Relaxed surfaces of ZrO2 (I4/mmm)

Miller indices refer to the conventional cell with roughly a = 9.4 Å, c = 4.0 Å. A slab's termination, or an adsorbate's site, needn't be the most stable one. Unless it was free, the lattice is the bulk crystal's, which may come from another functional.

A (110) slab (16 O and 8 Zr atoms), relaxed in r2SCAN:
24
Lattice="4.0449 0 0 2.0224 6.6324 0 0 0 26.3273" pbc="T T F"
O 2.022 0 7.441
O 4.045 2.462 7.55
O 2.022 4.17 7.55
Zr 2.022 1.95 7.901
Zr 4.045 4.683 7.901
O 2.022 1.993 9.835
O 4.045 4.639 9.835
Zr 2.022 1.925 11.782
Zr 4.045 4.707 11.782
O 2.022 0 12.063
O 4.045 2.359 12.178
O 2.022 4.274 12.178
O 2.022 2.359 14.15
O 4.045 4.274 14.15
O 0 0 14.264
Zr 4.045 1.925 14.545
Zr 2.022 4.707 14.545
O 4.045 1.993 16.492
O 2.022 4.639 16.492
Zr 4.045 1.95 18.427
Zr 2.022 4.683 18.427
O 2.022 2.462 18.777
O 4.045 4.17 18.777
O 0 0 18.886
